Relaxed crystal structures

AgZn3GaSe5 (P1), relaxed in r2SCAN:
{"group": "P1", "cell": {"a": 6.659, "b": 6.997, "c": 10.71, "alpha": 70.98, "beta": 90, "gamma": 89.96}, "sites": [["Ag", "1a", 0, 0, 0], ["Ag", "1a", 0.4976, 0.1318, 0.4032], ["Zn", "1a", 0.0045, 0.7826, 0.4089], ["Zn", "1a", 0.0058, 0.4074, 0.2002], ["Zn", "1a", 0.4957, 0.3431, 0.9984], ["Zn", "1a", 0.5089, 0.9226, 0.8091], ["Zn", "1a", 0.513, 0.5219, 0.6035], ["Zn", "1a", 1.0032, 0.5938, 0.8043], ["Ga", "1a", 0.0055, 0.189, 0.601], ["Ga", "1a", 0.5051, 0.725, 0.2036], ["Se", "1a", 0.1042, 0.1257, 0.4016], ["Se", "1a", 0.1363, 0.5146, 0.6068], ["Se", "1a", 0.133, 0.3521, 1.0032], ["Se", "1a", 0.1386, 0.9278, 0.7882], ["Se", "1a", 0.1421, 0.7233, 0.2146], ["Se", "1a", 0.6063, 0.9987, 0.0091], ["Se", "1a", 0.6338, 0.598, 0.7989], ["Se", "1a", 0.6352, 0.7763, 0.4017], ["Se", "1a", 0.6366, 0.4121, 0.1911], ["Se", "1a", 0.6429, 0.1895, 0.6173]]}

Zn3AuGaS5 (P1), relaxed in r2SCAN:
{"group": "P1", "cell": {"a": 6.349, "b": 6.676, "c": 10.18, "alpha": 70.89, "beta": 89.84, "gamma": 89.46}, "sites": [["Au", "1a", 0, 0, 0], ["Au", "1a", 0.5489, 0.052, 0.3952], ["Zn", "1a", 0.0762, 0.6874, 0.3956], ["Zn", "1a", 0.0824, 0.318, 0.1927], ["Zn", "1a", 0.5906, 0.2374, 0.9893], ["Zn", "1a", 0.5719, 0.8231, 0.7881], ["Zn", "1a", 0.5845, 0.427, 0.5916], ["Zn", "1a", 1.0792, 0.5092, 0.7898], ["Ga", "1a", 0.0794, 0.0929, 0.594], ["Ga", "1a", 0.5713, 0.6175, 0.2026], ["S", "1a", 0.1708, 0.0298, 0.3934], ["S", "1a", 0.2086, 0.4192, 0.5951], ["S", "1a", 0.2249, 0.2758, 0.9923], ["S", "1a", 0.2063, 0.838, 0.7819], ["S", "1a", 0.2142, 0.6345, 0.201], ["S", "1a", 0.6579, 0.8834, -0.0016], ["S", "1a", 0.7097, 0.5005, 0.7868], ["S", "1a", 0.707, 0.683, 0.3915], ["S", "1a", 0.7136, 0.3133, 0.1841], ["S", "1a", 0.7182, 0.095, 0.6058]]}
